Relaxed structures: Pm-3m SrTiO3(100) on P213 ZrOS(100)

2 cells of SrTiO3(100) on 1 of ZrOS(100), with [01-1] along [010]; the film is strained by +3.4% and +3.4% in the plane and −1.7% along its normal. The learned potential PET-MAD placed the film on the substrate, for up to three pairs of terminations. DFT then relaxed up to 6 Å on each side of the interface, with the rest of the substrate held and the rest of the film rigid, and the same atoms of each slab alone.

The interface (44 O, 14 S, 10 Sr, 10 Ti and 14 Zr atoms), relaxed in r2SCAN+rVV10:
92
Lattice="5.708 0 0 0 5.708 0 0 0 51.2" pbc="T T F"
O 0.837 0.576 6.806
S 3.427 5.129 6.905
Zr 4.854 1.415 6.975
S 0.43 3.29 7.912
O 3.295 2.33 7.955
Zr 1.885 0.961 8.445
Zr 3.895 3.849 9.219
S 5.213 0.503 9.669
O 2.337 5.128 9.744
S 2.393 2.365 10.765
O 5.17 3.416 10.814
Zr 1.05 4.66 11.282
Zr 4.686 1.832 12.071
O 0.54 0.54 12.553
S 3.327 5.235 12.62
O 3.394 2.314 13.633
S 0.473 3.327 13.566
Zr 1.832 1.022 14.116
Zr 3.876 3.876 14.925
O 2.314 5.168 15.407
S 5.235 0.473 15.475
S 2.381 2.381 16.42
O 5.168 3.394 16.487
Zr 1.022 4.686 16.97
Zr 4.686 1.832 17.779
O 0.54 0.54 18.261
S 3.327 5.235 18.328
O 3.394 2.314 19.341
S 0.473 3.327 19.274
Zr 1.832 1.022 19.824
Zr 3.895 3.86 20.656
O 2.294 5.133 21.054
S 5.216 0.474 21.179
S 2.377 2.36 22.148
O 5.167 3.371 22.253
Zr 1.042 4.703 22.642
Zr 4.619 1.791 23.513
O 0.438 0.516 23.978
S 3.229 5.215 23.95
S 0.708 3.326 24.949
O 3.683 1.875 25.391
Zr 1.782 0.954 25.478
O 0.058 0.484 26.868
O 2.529 5.423 27.001
Ti 4.334 1.589 27.172
Ti 1.28 4.013 27.233
O 2.341 2.574 27.441
O 5.263 3.063 27.604
O 4.063 1.133 29.056
O 1.19 4.416 29.114
Sr 1.123 1.27 29.172
Sr 3.874 4.306 29.152
O 2.643 2.776 30.94
Ti 3.876 1.347 30.992
O 5.488 2.778 30.963
Ti 0.994 4.211 31.011
O 5.43 5.586 31.084
O 2.588 5.691 31.076
Sr 1.151 1.355 32.922
O 4.005 1.355 32.922
O 1.151 4.209 32.922
Sr 4.005 4.209 32.922
Ti 4.005 1.355 34.84
O 2.578 2.782 34.84
O 5.432 2.782 34.84
Ti 1.151 4.209 34.84
O 2.578 5.636 34.84
O 5.432 5.636 34.84
Sr 1.151 1.355 36.759
O 4.005 1.355 36.759
O 1.151 4.209 36.759
Sr 4.005 4.209 36.759
Ti 4.005 1.355 38.678
O 2.578 2.782 38.678
O 5.432 2.782 38.678
Ti 1.151 4.209 38.678
O 2.578 5.636 38.678
O 5.432 5.636 38.678
Sr 1.216 1.354 40.51
Sr 4.07 4.208 40.51
O 3.959 1.354 40.575
O 1.105 4.208 40.575
O 2.576 2.811 42.499
O 5.429 2.751 42.5
O 2.575 5.605 42.5
O 5.43 5.665 42.499
Ti 4.15 1.354 42.553
Ti 1.296 4.208 42.553
Sr 1.307 1.361 44.157
Sr 4.161 4.215 44.157
O 3.914 1.348 44.404
O 1.06 4.202 44.404

The strained slab of Pm-3m SrTiO3(100) alone (30 O, 10 Sr and 10 Ti atoms), relaxed in r2SCAN+rVV10:
50
Lattice="5.708 0 0 0 5.708 0 0 0 30.24" pbc="T T F"
O 2.667 2.748 6.529
O 5.521 2.83 6.528
O 5.522 5.602 6.529
O 2.667 5.684 6.528
Ti 3.844 1.363 6.598
Ti 0.99 4.217 6.598
Sr 1.044 1.365 8.28
Sr 3.898 4.22 8.28
O 4.088 1.361 8.405
O 1.234 4.215 8.405
Ti 3.847 1.363 10.337
O 2.631 2.765 10.326
O 5.485 2.811 10.326
Ti 0.993 4.216 10.337
O 5.48 5.614 10.325
O 2.627 5.67 10.326
Sr 1.155 1.362 12.236
O 4.009 1.362 12.236
O 1.155 4.216 12.236
Sr 4.009 4.216 12.236
Ti 4.009 1.362 14.154
O 2.582 2.789 14.154
O 5.436 2.789 14.154
Ti 1.155 4.216 14.154
O 2.582 5.643 14.154
O 5.436 5.643 14.154
Sr 1.155 1.362 16.073
O 4.009 1.362 16.073
O 1.155 4.216 16.073
Sr 4.009 4.216 16.073
Ti 4.009 1.362 17.992
O 2.582 2.789 17.992
O 5.436 2.789 17.992
Ti 1.155 4.216 17.992
O 2.582 5.643 17.992
O 5.436 5.643 17.992
Sr 1.22 1.361 19.824
Sr 4.074 4.215 19.824
O 3.963 1.361 19.889
O 1.109 4.215 19.889
O 2.58 2.818 21.813
O 5.433 2.758 21.814
O 2.579 5.612 21.814
O 5.434 5.672 21.813
Ti 4.154 1.361 21.867
Ti 1.3 4.215 21.867
Sr 1.311 1.368 23.471
Sr 4.165 4.222 23.471
O 3.918 1.355 23.718
O 1.064 4.209 23.718

The interface (44 O, 14 S, 10 Sr, 10 Ti and 14 Zr atoms), relaxed in r2SCAN+rVV10:
92
Lattice="5.708 0 0 0 5.708 0 0 0 51.2" pbc="T T F"
O 0.837 0.576 6.797
S 3.427 5.129 6.895
Zr 4.854 1.415 6.965
O 3.295 2.33 7.946
S 0.43 3.29 7.902
Zr 1.885 0.961 8.435
Zr 3.895 3.849 9.21
S 5.213 0.503 9.66
O 2.337 5.128 9.735
S 2.393 2.365 10.756
O 5.17 3.416 10.805
Zr 1.05 4.66 11.273
Zr 4.686 1.832 12.062
O 0.54 0.54 12.544
S 3.327 5.235 12.611
O 3.394 2.314 13.624
S 0.473 3.327 13.557
Zr 1.832 1.022 14.106
Zr 3.876 3.876 14.916
O 2.314 5.168 15.398
S 5.235 0.473 15.465
S 2.381 2.381 16.411
O 5.168 3.394 16.478
Zr 1.022 4.686 16.96
Zr 4.686 1.832 17.77
O 0.54 0.54 18.252
S 3.327 5.235 18.319
O 3.394 2.314 19.332
S 0.473 3.327 19.265
Zr 1.832 1.022 19.814
Zr 3.89 3.885 20.623
S 5.232 0.482 21.142
O 2.312 5.152 21.079
S 2.369 2.361 22.165
O 5.178 3.417 22.174
Zr 1.031 4.714 22.665
Zr 4.683 1.871 23.465
O 0.394 0.509 23.966
S 3.248 5.198 24.038
S 0.561 3.387 24.951
Zr 1.942 1.317 25.096
O 3.685 2.207 25.194
O 1.761 1.025 27.047
Sr 4.835 1.36 27.321
Sr 2.171 4.189 27.299
O 4.605 4.53 27.342
O 3.323 2.655 28.981
O 0.522 2.866 28.972
Ti 4.928 4.258 29.062
Ti 1.991 1.319 29.169
O 0.402 0.017 29.267
O 3.186 5.633 29.26
O 1.855 1.492 31.034
Sr 4.767 1.401 31.085
O 4.678 4.138 31.056
Sr 1.944 4.194 31.083
Ti 1.875 1.377 32.952
O 0.448 2.804 32.952
O 3.302 2.804 32.952
Ti 4.729 4.231 32.952
O 0.448 5.658 32.952
O 3.302 5.658 32.952
O 1.875 1.377 34.87
Sr 4.729 1.377 34.87
Sr 1.875 4.231 34.87
O 4.729 4.231 34.87
Ti 1.875 1.377 36.789
O 0.448 2.804 36.789
O 3.302 2.804 36.789
Ti 4.729 4.231 36.789
O 0.448 5.658 36.789
O 3.302 5.658 36.789
O 1.875 1.377 38.708
Sr 4.729 1.377 38.708
Sr 1.875 4.231 38.708
O 4.729 4.231 38.708
Ti 1.717 1.385 40.602
O 0.495 2.771 40.617
O 3.351 2.822 40.614
Ti 4.571 4.239 40.602
O 3.349 5.625 40.617
O 0.497 5.676 40.614
O 1.924 1.337 42.536
O 4.778 4.191 42.536
Sr 4.671 1.466 42.663
Sr 1.817 4.32 42.663
Ti 1.868 1.545 44.346
Ti 4.722 4.399 44.346
O 0.491 2.726 44.411
O 3.268 2.735 44.433
O 0.414 5.589 44.433
O 3.345 5.58 44.411

The strained slab of Pm-3m SrTiO3(100) alone (30 O, 10 Sr and 10 Ti atoms), relaxed in r2SCAN+rVV10:
50
Lattice="5.708 0 0 0 5.708 0 0 0 30.24" pbc="T T F"
O 1.781 1.255 6.513
O 4.634 4.354 6.513
Sr 4.867 1.307 6.761
Sr 2.013 4.298 6.761
Ti 2.006 1.381 8.367
O 0.445 2.834 8.367
O 3.3 2.773 8.368
Ti 4.86 4.225 8.367
O 0.432 5.628 8.473
O 3.285 5.687 8.473
O 1.824 1.416 10.337
O 4.678 4.193 10.337
Sr 4.774 1.379 10.409
Sr 1.92 4.229 10.409
Ti 1.864 1.378 12.24
O 0.437 2.805 12.24
O 3.291 2.805 12.24
Ti 4.718 4.232 12.24
O 0.437 5.659 12.24
O 3.291 5.659 12.24
O 1.864 1.378 14.159
Sr 4.718 1.378 14.159
Sr 1.864 4.232 14.159
O 4.718 4.232 14.159
Ti 1.864 1.378 16.078
O 0.437 2.805 16.078
O 3.291 2.805 16.078
Ti 4.718 4.232 16.078
O 0.437 5.659 16.078
O 3.291 5.659 16.078
O 1.864 1.378 17.997
Sr 4.718 1.378 17.997
Sr 1.864 4.232 17.997
O 4.718 4.232 17.997
Ti 1.706 1.386 19.89
O 0.484 2.772 19.905
O 3.34 2.823 19.902
Ti 4.56 4.24 19.89
O 3.338 5.626 19.905
O 0.486 5.677 19.902
O 1.913 1.337 21.825
O 4.767 4.191 21.825
Sr 4.66 1.467 21.951
Sr 1.807 4.321 21.951
Ti 1.857 1.545 23.634
Ti 4.711 4.399 23.634
O 0.48 2.727 23.699
O 3.257 2.735 23.721
O 0.403 5.589 23.721
O 3.334 5.581 23.699

The interface (44 O, 14 S, 10 Sr, 10 Ti and 14 Zr atoms), relaxed in r2SCAN+rVV10:
92
Lattice="5.708 0 0 0 5.708 0 0 0 51.2" pbc="T T F"
S 2.578 2.355 6.565
O 5.412 3.293 6.723
Zr 1.189 4.28 7.408
Zr 4.662 1.896 7.956
O 0.548 0.471 8.227
S 3.433 5.222 8.478
O 3.439 2.306 9.576
S 0.511 3.268 9.567
Zr 1.829 0.99 9.862
Zr 3.849 3.899 10.839
O 2.299 5.192 11.243
S 5.26 0.463 11.317
S 2.381 2.381 12.285
O 5.168 3.394 12.352
Zr 1.022 4.686 12.834
Zr 4.686 1.832 13.644
O 0.54 0.54 14.126
S 3.327 5.235 14.193
S 0.473 3.327 15.139
O 3.394 2.314 15.206
Zr 1.832 1.022 15.688
Zr 3.876 3.876 16.498
S 5.235 0.473 17.047
O 2.314 5.168 16.98
S 2.381 2.381 17.993
O 5.168 3.394 18.06
Zr 1.022 4.686 18.542
Zr 4.686 1.832 19.352
O 0.54 0.54 19.834
S 3.327 5.235 19.901
S 0.458 3.317 20.859
O 3.411 2.334 20.954
Zr 1.845 1.037 21.353
Zr 3.903 3.852 22.313
O 2.261 5.114 22.56
S 5.233 0.434 22.683
S 2.343 2.319 23.741
O 5.25 3.29 23.907
Zr 1.034 4.721 24.154
Zr 4.565 1.647 25.033
S 3.278 5.068 25.288
O 0.416 0.426 25.572
O 4.622 2.388 26.864
O 1.891 2.274 27.429
Ti 0.881 0.822 27.496
Ti 3.583 3.955 27.507
O 4.911 5.082 27.778
O 2.061 5.203 27.916
O 0.408 1.153 29.344
O 3.533 3.49 29.335
Sr 3.56 0.936 29.371
Sr 0.684 3.667 29.37
O 2.002 5.244 31.146
Ti 0.619 0.793 31.242
O 4.898 5.198 31.23
O 2.037 2.365 31.307
Ti 3.503 3.61 31.273
O 4.854 2.355 31.387
O 0.596 0.898 33.172
Sr 3.45 0.898 33.172
Sr 0.596 3.752 33.172
O 3.45 3.752 33.172
Ti 0.596 0.898 35.091
O 2.023 2.325 35.091
O 4.877 2.325 35.091
Ti 3.45 3.752 35.091
O 2.023 5.179 35.091
O 4.877 5.179 35.091
O 0.596 0.898 37.009
Sr 3.45 0.898 37.009
Sr 0.596 3.752 37.009
O 3.45 3.752 37.009
Ti 0.596 0.898 38.928
O 2.023 2.325 38.928
O 4.877 2.325 38.928
Ti 3.45 3.752 38.928
O 2.023 5.179 38.928
O 4.877 5.179 38.928
O 0.55 0.897 40.826
Sr 3.515 0.897 40.76
Sr 0.661 3.751 40.76
O 3.404 3.751 40.826
O 4.875 2.354 42.749
O 2.021 5.208 42.749
Ti 0.741 0.897 42.803
O 2.021 2.294 42.751
Ti 3.595 3.751 42.803
O 4.875 5.148 42.751
Sr 3.606 0.905 44.407
Sr 0.752 3.759 44.407
O 0.505 0.891 44.654
O 3.36 3.745 44.654
